Relaxed structures from a DFT study of one HCl molecule in phosphosilicate glass with one P to eight Si (modelled as Si32P4O74)

They can include metastable forms, forms that only their symmetry keeps from distorting, and reference structures, such as a clean host or a free molecule. Many lattices were held, and may come from another functional. Learned potentials proposed many of the starting structures, and made any amorphous part.

A cell of the film with one added HCl (1 Cl, 1 H, 74 O, 4 P and 32 Si atoms), relaxed in r2SCAN+rVV10:
112
Lattice="12.0731 -0.0934 -0.0073 -0.094 11.4388 0.0469 -0.0072 0.0464 11.8446" pbc="T T T"
O 0.39 0.674 0.098
O 3.037 1.069 0.115
Si 4.048 5.993 0.185
O 5.587 1.677 0.28
O 9.934 11.057 0.35
Si 7.157 1.408 0.413
O 1.331 3.093 0.366
Si 8.58 10.193 0.401
O 7.501 4.837 0.469
O 7.337 11.236 0.523
Si 1.605 1.527 0.671
O 10.004 2.742 0.757
Si 1.432 4.635 0.764
P 6.915 6.135 0.77
O 4.008 9.889 0.761
O 2.983 5.051 0.941
O 5.387 6.137 1.109
O 8.615 9.26 1.727
O 7.66 2.185 1.771
O 7.59 6.837 2.008
O 6.062 8.898 2.042
Si 9.188 2.626 2.158
O 0.671 4.831 2.204
Si 4.653 9.635 2.198
O 1.571 1.255 2.254
O 0.724 7.397 2.388
H 6.411 3.409 2.533
Si 7.507 8.396 2.519
O 9.401 4.005 2.991
O 4.868 11.06 2.97
O 9.672 1.443 3.133
P 0.545 6.13 3.077
O 3.693 8.693 3.118
Cl 5.768 4.077 3.435
Si 1.119 0.347 3.484
O 1.805 10.393 3.59
O 11.538 11.295 3.59
O 11.209 5.853 3.74
O 7.7 8.542 4.117
Si 10.263 0.397 4.194
Si 10.29 4.582 4.211
O 1.608 5.849 4.211
Si 2.804 9.372 4.301
O 9.134 10.653 4.561
Si 5.026 11.16 4.584
O 1.53 1.281 4.735
O 11.318 3.466 4.8
O 4.794 1.254 5.005
O 6.522 10.762 4.997
Si 7.858 9.845 5.101
O 2.01 8.281 5.19
O 3.876 10.203 5.227
O 9.332 5.053 5.431
O 3.991 6.63 5.357
Si 2.358 6.71 5.37
O 10.583 1.103 5.621
Si 11.181 2.516 6.12
Si 1.669 1.388 6.311
O 5.044 3.342 6.277
P 4.653 1.85 6.447
O 6.07 5.68 6.648
Si 4.979 6.86 6.636
O 3.122 1.958 6.717
O 5.8 8.232 6.69
O 8.023 9.447 6.671
O 1.832 6.081 6.77
O 0.53 2.378 6.863
O 7.616 3.601 6.873
Si 9.044 4.352 6.87
O 1.43 11.292 6.928
O 10.183 3.236 7.156
Si 6.146 4.163 7.169
O 5.407 1.153 7.481
Si 6.855 8.957 7.696
O 4.026 6.856 7.955
O 9.073 5.432 8.061
O 3.464 10.532 8.074
Si 2.667 5.992 8.162
P 1.975 10.905 8.344
O 3.135 4.487 8.537
O 6.083 10.153 8.454
O 5.755 4.092 8.73
O 1.239 9.558 8.671
O 7.435 7.988 8.864
Si 4.689 10.469 9.182
O 1.886 0.52 9.299
O 11.386 5.628 9.294
O 1.813 6.595 9.369
Si 9.794 5.435 9.509
Si 4.368 4.171 9.562
O 4.826 0.293 10.11
O 4.269 9.194 10.108
Si 0.433 6.461 10.187
Si 0.59 9.42 10.199
O 11.48 10.413 10.242
O 4.042 2.802 10.291
O 9.588 4.027 10.254
O 9.224 6.721 10.316
O 10.525 1.519 10.361
Si 8.044 7.821 10.355
O -0.067 7.973 10.44
O 4.48 5.387 10.624
O 8.467 9.274 10.933
O 8.016 2.048 11.019
Si 9.532 2.631 11.034
Si 11.151 0.225 11.125
Si 4.346 1.456 11.107
O 1.84 9.564 11.213
O 6.944 7.236 11.433
Si 3.355 9.037 11.431
O 0.683 5.614 11.531
O 3.37 7.481 11.84

A cell of the film with one added HCl (1 Cl, 1 H, 74 O, 4 P and 32 Si atoms), relaxed in r2SCAN+rVV10:
112
Lattice="12.0731 -0.0934 -0.0073 -0.094 11.4388 0.0469 -0.0072 0.0464 11.8446" pbc="T T T"
O 0.305 0.73 0.031
O 2.981 1.035 0.08
Si 4.127 5.951 0.16
O 5.512 1.715 0.304
O 1.331 3.091 0.316
O 9.807 11.141 0.26
Si 7.086 1.436 0.428
Si 8.483 10.238 0.366
O 7.631 4.842 0.482
O 7.219 11.251 0.484
Si 1.549 1.511 0.626
O 9.951 2.769 0.714
Si 1.476 4.608 0.772
P 6.977 6.106 0.779
O 3.965 9.878 0.769
O 3.034 5.01 0.878
O 5.449 6.01 1.13
Cl 11.535 9.107 1.415
O 8.509 9.34 1.713
O 7.629 2.165 1.783
H 0.265 8.217 1.897
O 7.618 6.846 2.015
O 5.994 8.813 2.044
Si 9.148 2.635 2.125
O 1.501 1.218 2.205
Si 4.613 9.6 2.199
O 0.845 4.68 2.299
O 1.076 7.191 2.482
Si 7.472 8.409 2.51
O 9.387 4.016 2.971
O 4.86 11.019 2.967
O 9.688 1.469 3.101
O 3.651 8.672 3.131
P 0.689 5.955 3.173
Si 1.104 0.344 3.478
O 1.766 10.374 3.597
O 11.281 5.818 3.653
O 11.53 11.336 3.702
O 7.685 8.56 4.107
Si 10.225 0.445 4.211
Si 10.306 4.582 4.166
Si 2.769 9.358 4.309
O 1.611 5.71 4.408
O 9.093 10.698 4.56
Si 5.002 11.139 4.579
O 1.61 1.297 4.686
O 11.333 3.472 4.762
O 4.787 1.252 4.954
O 6.488 10.747 5.024
Si 7.841 9.855 5.1
O 1.97 8.253 5.184
O 3.842 10.196 5.229
O 9.391 5.116 5.392
O 3.967 6.624 5.459
Si 2.341 6.71 5.484
O 10.489 1.173 5.642
Si 11.189 2.548 6.105
O 5.158 3.348 6.169
Si 1.719 1.419 6.264
P 4.682 1.879 6.385
O 3.155 2.055 6.658
O 6.06 5.705 6.73
Si 4.97 6.884 6.722
O 5.782 8.259 6.716
O 8.027 9.44 6.665
O 0.55 2.376 6.807
O 7.687 3.683 6.851
Si 9.113 4.441 6.851
O 1.799 6.171 6.91
O 1.504 11.327 6.896
O 10.257 3.337 7.15
Si 6.19 4.162 7.156
O 5.405 1.17 7.432
Si 6.86 8.976 7.704
O 9.154 5.532 8.029
O 4.028 6.91 8.049
O 3.48 10.518 8.1
Si 2.689 6.012 8.259
P 1.992 10.928 8.332
O 3.2 4.497 8.501
O 6.114 10.192 8.455
O 1.215 9.602 8.64
O 5.784 3.986 8.703
O 7.412 7.98 8.865
Si 4.717 10.478 9.194
O 1.9 0.555 9.273
O 11.407 5.559 9.406
Si 4.407 4.135 9.542
Si 9.796 5.451 9.518
O 1.862 6.497 9.533
O 4.828 0.309 10.111
O 4.35 9.191 10.124
O 9.477 4.031 10.191
Si 0.572 9.432 10.179
O 11.459 10.429 10.212
O 10.446 1.547 10.294
O 3.998 2.797 10.283
Si 0.431 6.447 10.276
O 9.228 6.745 10.315
Si 8.024 7.821 10.356
O 12 7.878 10.354
O 4.57 5.359 10.594
O 8.399 9.286 10.922
O 7.933 2.069 11.018
Si 9.45 2.645 10.998
Si 11.074 0.251 11.062
Si 4.304 1.454 11.108
O 1.879 9.506 11.136
O 6.94 7.204 11.44
Si 3.391 9.009 11.411
O 0.643 5.684 11.689
O 3.476 7.457 11.841

A cell of the film with one added HCl (1 Cl, 1 H, 74 O, 4 P and 32 Si atoms), relaxed in r2SCAN+rVV10:
112
Lattice="12.0731 -0.0934 -0.0073 -0.094 11.4388 0.0469 -0.0072 0.0464 11.8446" pbc="T T T"
O 2.944 1.098 0.006
Si 4.076 6.041 0.149
O 9.983 11.012 0.342
Si 7.089 1.433 0.45
O 5.496 1.598 0.371
O 7.528 4.882 0.44
Si 8.588 10.21 0.394
O 7.368 11.274 0.506
Si 1.516 1.543 0.586
O 9.916 2.767 0.626
O 1.344 3.136 0.575
Si 1.429 4.7 0.805
P 6.914 6.159 0.765
O 3.929 9.925 0.794
O 2.989 5.109 0.871
O 5.388 6.119 1.131
O 8.613 9.275 1.719
O 7.633 2.189 1.788
O 7.572 6.859 2.015
O 6.056 8.934 1.968
O 1.388 0.994 2.077
Si 9.167 2.656 2.068
Si 4.648 9.659 2.194
O 0.73 4.934 2.263
O 0.783 7.501 2.461
Si 7.484 8.428 2.496
O 9.405 4.042 2.893
O 4.876 11.096 2.933
O 9.766 1.471 2.987
P 0.556 6.225 3.12
O 3.768 8.707 3.187
Si 1.046 0.201 3.4
O 1.73 10.251 3.521
O 11.178 5.943 3.689
O 11.475 11.192 3.663
Si 10.202 0.431 4.126
Si 10.28 4.637 4.112
O 7.641 8.582 4.097
O 1.552 5.918 4.305
Si 2.805 9.385 4.314
O 1.604 1.199 4.548
O 9.014 10.742 4.488
Si 4.996 11.24 4.542
O 11.316 3.522 4.684
O 4.857 1.37 4.901
O 6.446 10.774 5.023
Si 7.798 9.885 5.079
O 3.789 10.363 5.192
O 9.317 5.098 5.334
O 2.073 8.322 5.283
O 3.985 6.603 5.421
O 10.463 1.192 5.533
Si 2.355 6.738 5.452
Si 11.166 2.567 5.995
Si 1.706 1.383 6.117
O 5.104 3.423 6.221
P 4.661 1.94 6.348
O 3.115 2.056 6.536
O 0.537 2.338 6.633
O 8.01 9.482 6.644
Si 4.959 6.914 6.696
O 5.768 8.297 6.688
O 7.655 3.669 6.819
Si 9.082 4.427 6.796
O 6.068 5.75 6.766
O 1.819 6.112 6.847
O 1.495 11.308 6.812
O 10.242 3.33 7.069
Si 6.19 4.204 7.181
O 5.343 1.203 7.404
Si 6.841 9.016 7.681
O 9.112 5.524 7.972
O 3.986 6.986 8
O 3.484 10.536 8.046
Si 2.694 6.015 8.213
P 1.998 10.928 8.237
O 6.1 10.235 8.436
O 3.316 4.544 8.468
O 1.232 9.613 8.598
O 5.862 4.037 8.75
O 7.39 8.036 8.856
O 1.905 0.576 9.166
Si 4.705 10.538 9.166
H 1.285 2.099 9.287
O 11.34 5.676 9.341
Cl 0.672 3.26 9.423
Si 9.747 5.463 9.464
O 1.829 6.511 9.457
Si 4.473 4.212 9.567
O 4.803 0.39 10.053
O 9.469 4.017 10.111
O 4.313 9.283 10.127
Si 0.581 9.462 10.132
O 11.457 10.441 10.148
O 10.216 1.421 10.241
Si 0.412 6.468 10.227
O 9.152 6.726 10.288
Si 8 7.851 10.345
O 4.09 2.893 10.358
O -0.043 8.01 10.399
O 4.568 5.462 10.593
Si 9.363 2.641 10.93
O 8.451 9.294 10.924
Si 11.044 0.252 11.004
O 7.818 2.146 11.007
Si 4.316 1.496 11.114
O 1.844 9.623 11.133
O 6.907 7.281 11.444
Si 3.353 9.094 11.412
O 0.293 0.944 11.642
O 0.61 5.671 11.611
O 3.407 7.535 11.805

A cell of the film with one added HCl (1 Cl, 1 H, 74 O, 4 P and 32 Si atoms), relaxed in r2SCAN+rVV10:
112
Lattice="12.0731 -0.0934 -0.0073 -0.094 11.4388 0.0469 -0.0072 0.0464 11.8446" pbc="T T T"
O 2.97 1.107 0.045
O 0.342 0.798 0.071
O 3.537 7.492 0.097
O 5.522 1.669 0.197
Si 4.106 6 0.257
O 9.944 11.006 0.309
Si 7.089 1.401 0.388
O 1.354 3.219 0.36
O 7.634 4.808 0.428
Si 8.565 10.184 0.382
O 7.32 11.228 0.465
Si 1.575 1.633 0.631
P 6.993 6.074 0.742
O 4.05 10.005 0.723
O 9.953 2.598 0.797
Si 1.478 4.713 0.921
O 3.03 5.125 1.069
O 5.481 5.996 1.142
O 8.614 9.272 1.725
O 7.565 2.13 1.766
O 6.079 8.841 1.882
O 7.658 6.814 1.961
Si 4.745 9.688 2.125
O 1.542 1.39 2.216
Si 9.089 2.516 2.176
O 0.815 4.797 2.416
Si 7.499 8.37 2.464
O 0.587 7.348 2.603
O 5.059 11.092 2.898
O 9.341 3.897 2.995
O 3.782 8.77 3.065
O 9.536 1.314 3.152
P 0.522 6.072 3.296
Si 1.09 0.372 3.36
O 1.882 10.479 3.375
O 11.526 11.254 3.386
O 11.197 5.628 3.897
Si 10.247 0.225 4.086
O 7.554 8.495 4.076
Si 2.858 9.505 4.181
Si 10.23 4.355 4.263
O 9.172 10.421 4.392
O 1.572 5.934 4.477
Si 5.123 11.246 4.515
O 1.427 1.217 4.684
O 11.166 3.127 4.774
O 4.875 1.354 4.899
Si 7.855 9.786 5.046
O 6.59 10.813 5.006
O 2.032 8.468 5.083
O 3.907 10.349 5.118
O 9.252 4.794 5.473
O 3.986 6.749 5.471
Si 2.368 6.95 5.485
O 10.568 0.766 5.578
Si 11.061 2.202 6.127
O 5 3.404 6.231
Si 1.636 1.268 6.251
P 4.605 1.902 6.349
O 3.057 1.995 6.536
O 8.076 9.43 6.623
O 6.082 5.715 6.654
Si 5.022 6.925 6.718
O 5.832 8.3 6.692
Cl -0.015 4.941 6.813
O 1.578 11.144 6.81
O 0.402 2.058 6.897
Si 9.029 4.121 6.935
O 7.523 3.56 7.006
O 1.937 6.706 7.016
O 9.953 2.805 7.131
Si 6.079 4.197 7.185
O 5.294 1.169 7.403
Si 6.917 8.996 7.681
O 3.544 10.363 8.04
O 9.252 5.225 8.099
H 11.898 5.202 8.057
O 4.208 6.921 8.136
Si 2.745 6.239 8.329
P 2.065 10.805 8.254
O 3.05 4.652 8.539
O 6.182 10.208 8.456
O 1.269 9.505 8.642
O 5.644 4.141 8.728
O 7.463 7.984 8.832
O 1.985 0.472 9.153
Si 4.755 10.448 9.16
O 11.459 5.641 9.516
Si 4.262 4.214 9.555
Si 9.836 5.385 9.592
O 1.889 6.694 9.612
O 4.772 0.307 10.032
O 4.409 9.18 10.129
O 3.935 2.807 10.205
Si 0.65 9.459 10.187
O 11.572 10.48 10.21
O 10.449 1.492 10.329
O 9.224 6.707 10.281
Si 8.033 7.797 10.334
O 9.65 4.014 10.378
Si 0.484 6.557 10.4
O 11.994 7.965 10.517
O 4.413 5.369 10.678
O 8.444 9.238 10.934
Si 4.28 1.468 11.025
O 7.954 2.067 11.004
Si 11.138 0.242 11.101
Si 9.487 2.584 11.072
O 1.937 9.555 11.162
O 6.936 7.165 11.391
Si 3.459 9.066 11.43
O 0.696 5.78 11.784

A cell of the film with one added HCl (1 Cl, 1 H, 74 O, 4 P and 32 Si atoms), relaxed in r2SCAN+rVV10:
112
Lattice="11.4814 -0.0971 -0.2241 -0.0976 11.6864 0.1578 -0.2229 0.1594 11.5289" pbc="T T T"
O 10.409 3.472 -0.131
Si 5.226 1.026 -0.032
O 9.047 8.358 0.022
Si 3.526 8.192 0.223
O 7.818 3.577 0.318
Si 11.268 2.227 0.391
O 10.258 0.949 0.541
Si 9.214 4.385 0.469
O 8.342 10.877 0.876
O 2.191 0.165 1.058
P 5.902 7.112 1.103
O 3.097 9.437 1.121
O 1.522 4.89 1.221
O 4.332 7.12 1.181
O 6.502 8.438 1.199
O 0.373 8.272 1.36
O 5.501 1.018 1.565
O 10.618 10.434 1.6
P 9.531 11.548 1.664
O 9.515 4.78 1.991
O 0.417 2.728 2.079
Si 2.609 10.604 2.107
O 6.393 6.171 2.233
P 1.46 3.902 2.284
O 2.786 3.098 2.53
Si 0.032 9.357 2.494
O 9.259 0.374 2.814
O 5.276 3.941 2.873
Si 5.088 0.434 3.019
O 1.393 10.054 3.014
O 3.81 11.031 3.067
Si 6.22 5.109 3.463
O 10.725 8.562 3.454
Si 4.043 3.155 3.568
Si 9.241 4.841 3.576
O 1.058 4.487 3.682
O 4.516 1.664 3.915
O 7.677 4.575 3.857
O 6.209 11.383 3.911
O 9.635 6.293 4.145
O 10.146 3.711 4.29
Si 10.612 7.474 4.631
O 5.514 5.728 4.793
Si 0.234 3.734 4.882
O 3.574 4.007 4.858
O 0.788 2.218 4.979
O 3.096 6.684 5.138
O 8.025 9.868 5.167
O 0.551 6.965 5.29
Si 7.021 11.133 5.262
Si 4.063 5.438 5.474
O 7.797 0.826 5.564
O 10.014 8.249 5.901
O 1.913 9.032 5.9
O 10.351 0.919 5.994
Si 1.93 7.419 6
Si 0.455 1.289 6.278
O 0.479 4.442 6.317
O 1.169 11.599 6.296
Si 8.65 8.961 6.359
O 6.032 10.742 6.514
Si 8.914 1.373 6.571
O 3.622 10.886 6.657
O 8.765 2.963 6.774
O 7.624 7.781 6.79
Si 2.076 10.365 6.778
O 4.004 5.175 7.085
O 4.693 8.621 7.096
P 4.838 10.069 7.221
Cl 5.142 2.16 7.426
H 4.701 3.375 7.411
O 2.083 6.91 7.547
O 0.814 2.2 7.599
O 9.022 9.901 7.605
O 8.442 5.377 7.673
Si 0.553 3.802 7.825
Si 7.722 6.779 8.05
O 8.807 0.708 8.056
Si 8.991 3.909 8.069
Si 2.908 5.678 8.22
O 1.763 9.993 8.32
O 10.607 3.95 8.357
O 1.817 4.51 8.565
Si 9.491 11.043 8.629
O 11.094 11.283 8.573
O 6.263 6.518 8.675
O 4.969 10.592 8.687
O 8.634 7.543 9.14
O 8.13 3.321 9.321
O 3.821 6.015 9.527
Si 0.937 10.755 9.479
O 1.991 0.217 9.92
Si 5.405 5.856 9.857
O 5.754 4.292 9.983
O 9.188 10.645 10.139
Si 5.208 10.127 10.228
Si 6.938 3.284 10.425
O 10.901 7.262 10.394
O 6.771 9.818 10.375
Si 9.298 7.304 10.577
O 4.272 8.847 10.551
O 6.227 1.859 10.691
O 0.526 9.748 10.659
O 8.822 5.878 11.124
Si 2.1 1.176 11.211
O 3.558 1.896 11.195
O 0.813 2.171 11.169
O 1.996 7.637 11.155
Si 8.162 9.949 11.165
O 4.77 11.336 11.182
O 5.914 6.516 11.279
Si 0.525 8.275 11.328

A cell of the film with one added HCl (1 Cl, 1 H, 74 O, 4 P and 32 Si atoms), relaxed in r2SCAN+rVV10:
112
Lattice="11.4814 -0.0971 -0.2241 -0.0976 11.6864 0.1578 -0.2229 0.1594 11.5289" pbc="T T T"
Si 5.223 1.041 -0.056
O 10.395 3.46 -0.137
O 9.066 8.365 0.024
Si 3.536 8.184 0.208
O 7.805 3.569 0.303
Si 11.261 2.218 0.383
O 10.255 0.939 0.543
Si 9.204 4.376 0.469
O 8.353 10.861 0.912
O 2.182 0.15 1.028
P 5.9 7.071 1.099
O 3.12 9.431 1.109
O 1.498 4.888 1.214
O 4.329 7.097 1.153
O 6.512 8.394 1.165
O 0.395 8.269 1.366
O 5.518 1.088 1.534
O 10.644 10.432 1.61
P 9.551 11.54 1.682
O 9.502 4.755 1.994
O 0.409 2.719 2.07
Si 2.633 10.606 2.086
O 6.375 6.142 2.243
P 1.446 3.898 2.274
O 2.774 3.095 2.513
Si 0.065 9.357 2.502
O 9.296 0.371 2.835
O 5.25 3.941 2.878
Si 5.115 0.479 2.982
O 1.43 10.056 3.011
O 3.84 11.082 3.006
Si 6.203 5.093 3.488
O 10.763 8.565 3.466
Si 4.018 3.15 3.565
Si 9.233 4.84 3.58
O 1.048 4.479 3.675
O 4.513 1.668 3.912
O 7.671 4.571 3.865
O 6.272 11.485 3.861
O 9.632 6.301 4.129
Cl 5.334 8.559 4.104
O 10.143 3.721 4.305
Si 10.605 7.477 4.637
Si 0.234 3.727 4.882
O 3.526 3.953 4.874
O 5.505 5.62 4.859
O 0.775 2.204 4.973
O 3.076 6.614 5.179
O 8.039 9.94 5.21
Si 7.021 11.192 5.238
O 0.529 6.959 5.332
H 5.063 8.39 5.385
Si 4.04 5.359 5.521
O 7.778 0.889 5.564
O 9.991 8.264 5.892
O 1.956 8.999 5.916
O 10.336 0.913 5.99
Si 1.923 7.38 6.03
Si 0.44 1.274 6.27
O 0.499 4.427 6.319
O 1.137 11.569 6.287
Si 8.643 8.988 6.373
O 5.99 10.854 6.483
Si 8.91 1.392 6.57
O 3.584 10.923 6.705
O 8.768 2.982 6.772
O 7.611 7.807 6.802
Si 2.05 10.344 6.784
O 3.99 5.134 7.123
O 4.743 8.692 7.051
P 4.842 10.151 7.219
O 0.802 2.181 7.593
O 2.081 6.887 7.581
O 9.025 9.893 7.642
O 8.434 5.393 7.681
Si 0.555 3.787 7.827
O 8.793 0.716 8.05
Si 8.996 3.927 8.066
Si 7.712 6.795 8.057
Si 2.904 5.64 8.243
O 1.725 9.969 8.32
O 10.609 3.955 8.352
O 1.805 4.482 8.594
Si 9.482 11.058 8.643
O 11.083 11.301 8.582
O 6.248 6.544 8.678
O 4.992 10.609 8.695
O 8.63 7.545 9.152
O 8.14 3.316 9.31
O 3.813 6.001 9.549
Si 0.919 10.751 9.481
Si 5.4 5.84 9.847
O 1.993 0.21 9.897
O 5.763 4.276 9.927
Si 5.22 10.13 10.242
O 9.182 10.682 10.16
Si 6.941 3.282 10.404
O 10.904 7.256 10.401
O 6.784 9.831 10.386
O 4.283 8.847 10.536
O 6.215 1.855 10.63
Si 9.301 7.302 10.585
O 0.507 9.754 10.666
O 8.822 5.877 11.135
O 1.998 7.649 11.133
Si 2.092 1.17 11.191
O 3.548 1.894 11.164
O 0.802 2.162 11.154
Si 8.173 9.955 11.183
O 4.773 11.338 11.193
O 5.916 6.454 11.287
Si 0.527 8.276 11.329

A cell of the film with one added HCl (1 Cl, 1 H, 74 O, 4 P and 32 Si atoms), relaxed in r2SCAN+rVV10:
112
Lattice="11.4814 -0.0971 -0.2241 -0.0976 11.6864 0.1578 -0.2229 0.1594 11.5289" pbc="T T T"
Si 5.254 1.037 -0.077
O 9.07 8.36 -0.027
Si 3.556 8.2 0.185
Si 11.293 2.227 0.343
O 7.849 3.582 0.269
Si 9.245 4.392 0.42
O 10.268 0.961 0.499
O 8.363 10.877 0.836
O 2.219 0.161 1.004
P 5.936 7.117 1.045
O 4.366 7.121 1.13
O 6.531 8.446 1.148
O 3.141 9.439 1.1
O 1.589 4.856 1.165
O 0.394 8.29 1.317
O 5.532 1.031 1.521
O 10.644 10.454 1.565
P 9.547 11.558 1.623
O 9.544 4.791 1.94
O 0.449 2.716 2.03
Si 2.639 10.613 2.069
P 1.503 3.88 2.237
O 6.433 6.173 2.17
O 2.815 3.06 2.506
Si 0.057 9.373 2.455
O 9.268 0.382 2.772
O 5.299 3.954 2.819
Si 5.125 0.449 2.976
O 1.42 10.067 2.973
O 3.831 11.062 3.033
Si 6.245 5.122 3.409
O 10.745 8.577 3.411
Si 4.079 3.165 3.535
Si 9.264 4.852 3.525
O 1.086 4.484 3.623
O 7.701 4.581 3.804
O 4.587 1.683 3.892
O 6.248 11.386 3.86
O 9.656 6.304 4.097
O 10.17 3.721 4.238
Si 10.64 7.481 4.582
O 5.541 5.747 4.733
Si 0.259 3.741 4.826
O 3.598 4.027 4.808
O 0.802 2.22 4.924
O 3.125 6.698 5.078
O 8.08 9.885 5.127
O 0.58 6.971 5.227
Si 7.051 11.122 5.212
Si 4.096 5.453 5.434
O 7.781 0.838 5.558
O 1.938 9.039 5.845
O 10.367 0.905 5.925
Si 1.959 7.422 5.946
O 10.051 8.251 5.861
Si 0.473 1.292 6.221
O 1.192 11.604 6.247
O 0.504 4.449 6.26
Si 8.691 8.964 6.322
Si 8.951 1.373 6.532
H 6.122 1.673 6.506
O 6.052 10.729 6.454
O 3.646 10.897 6.613
O 8.795 2.961 6.727
O 7.652 7.793 6.741
Si 2.099 10.368 6.726
O 4.034 5.231 7.035
O 4.704 8.625 7.059
P 4.855 10.071 7.178
Cl 5.352 2.355 7.278
O 0.817 2.205 7.543
O 2.089 6.919 7.496
O 8.467 5.384 7.613
O 9.057 9.904 7.569
Si 0.58 3.814 7.769
O 8.845 0.711 8.015
Si 9.017 3.92 8.019
Si 7.745 6.782 7.997
Si 2.937 5.69 8.16
O 10.633 3.963 8.303
O 1.788 9.997 8.269
O 1.845 4.516 8.506
O 11.126 11.292 8.533
O 6.287 6.522 8.62
O 5 10.602 8.64
Si 9.526 11.044 8.594
O 8.66 7.545 9.088
O 8.158 3.334 9.272
Si 0.973 10.762 9.431
O 3.839 6.029 9.48
Si 5.422 5.862 9.799
O 2.032 0.224 9.865
O 5.776 4.301 9.943
O 9.216 10.652 10.103
Si 5.233 10.137 10.183
O 10.929 7.28 10.346
O 6.798 9.827 10.326
Si 6.964 3.297 10.376
Si 9.325 7.31 10.525
O 4.291 8.864 10.508
O 6.252 1.871 10.639
O 0.563 9.763 10.617
O 0.832 2.16 11.117
O 8.856 5.882 11.071
O 2.021 7.649 11.124
Si 8.184 9.952 11.124
O 4.8 11.347 11.138
Si 2.128 1.177 11.161
O 3.584 1.904 11.151
O 5.945 6.533 11.216
Si 0.551 8.29 11.286
O 10.219 3.638 11.352

A cell of the film with one added HCl (1 Cl, 1 H, 74 O, 4 P and 32 Si atoms), relaxed in r2SCAN+rVV10:
112
Lattice="11.4814 -0.0971 -0.2241 -0.0976 11.6864 0.1578 -0.2229 0.1594 11.5289" pbc="T T T"
Si 5.165 1.057 -0.076
O 10.284 3.416 0.013
O 9.105 8.304 -0.028
Si 3.557 8.263 0.205
O 7.676 3.684 0.289
Si 11.226 2.228 0.501
Si 9.104 4.407 0.515
O 10.273 0.898 0.683
O 3.094 9.556 1.018
O 8.435 10.748 0.986
P 5.914 7.146 1.126
O 6.61 8.432 1.125
O 2.166 0.237 1.154
O 1.505 4.878 1.243
O 4.354 7.273 1.247
O 0.482 8.123 1.402
O 10.807 10.299 1.411
O 5.428 1.026 1.517
P 9.708 11.346 1.663
O 9.364 4.929 2.008
Si 2.643 10.64 2.114
O 0.419 2.739 2.161
P 1.473 3.915 2.331
O 6.356 6.266 2.314
Si 0.15 9.26 2.483
O 2.808 3.125 2.565
Cl 8.006 2.173 2.856
O 5.283 4.023 2.944
Si 5.115 0.469 3
O 1.48 9.988 3.022
H 8.842 1.057 3.052
O 3.847 11.041 3.079
O 9.517 11.638 3.101
O 10.762 8.63 3.465
Si 4.066 3.192 3.609
Si 9.181 4.971 3.612
Si 6.177 5.223 3.559
O 1.093 4.518 3.725
O 4.557 1.693 3.915
O 6.244 11.395 3.869
O 7.638 4.796 4.028
O 9.584 6.438 4.141
O 10.147 3.889 4.318
Si 10.59 7.564 4.661
Si 0.218 3.816 4.92
O 3.572 4.002 4.916
O 5.423 5.821 4.862
O 0.686 2.267 5.021
O 3.005 6.684 5.184
O 8.013 9.883 5.17
O 0.49 6.992 5.336
Si 6.964 11.105 5.265
Si 3.993 5.457 5.542
O 7.691 0.776 5.691
O 10.018 8.357 5.936
O 1.832 9.058 5.945
O 10.269 0.912 6.009
Si 1.866 7.44 6.06
Si 0.369 1.325 6.312
O 1.106 11.642 6.348
O 0.498 4.494 6.361
Si 8.621 9.003 6.388
O 5.914 10.614 6.404
Si 8.847 1.368 6.627
O 3.548 10.911 6.707
O 8.702 2.962 6.786
O 7.604 7.805 6.794
Si 2 10.392 6.822
O 3.935 5.214 7.141
O 4.523 8.594 7.131
P 4.748 10.033 7.211
O 0.707 2.235 7.641
O 2.001 6.934 7.608
O 8.301 5.364 7.667
O 8.905 9.949 7.655
Si 0.502 3.85 7.867
O 8.791 0.75 8.134
Si 8.921 3.928 8.07
Si 7.698 6.812 8.062
Si 2.851 5.704 8.268
O 10.535 4.022 8.355
O 1.723 10.008 8.368
O 1.756 4.538 8.639
O 5.02 10.583 8.648
O 11.045 11.252 8.598
Si 9.441 11.06 8.683
O 6.26 6.685 8.776
O 8.745 7.516 9.077
O 8.097 3.313 9.331
Si 0.868 10.716 9.536
O 3.78 6.073 9.557
O 5.724 4.345 9.851
Si 5.364 5.912 9.864
O 1.886 0.18 10.022
Si 5.238 10.15 10.198
O 9.177 10.679 10.206
Si 6.869 3.345 10.392
O 10.96 7.141 10.426
O 6.799 9.85 10.383
Si 9.353 7.242 10.535
O 4.323 8.861 10.533
O 6.138 1.926 10.638
O 0.452 9.663 10.675
O 8.812 5.836 11.058
O 2.063 7.651 11.133
O 4.767 11.371 11.115
O 3.484 1.903 11.165
O 0.737 2.183 11.233
Si 8.178 9.889 11.198
Si 2.027 1.19 11.266
Si 0.561 8.19 11.342
O 5.835 6.445 11.356
